Relaxed crystal structures

ScF3 (Pm-3m), relaxed in r2SCAN+rVV10:
{"group": "Pm-3m", "cell": {"a": 4.022}, "sites": [["Sc", "1a", 0, 0, 0], ["F", "3d", 0.5, 0, 0]]}
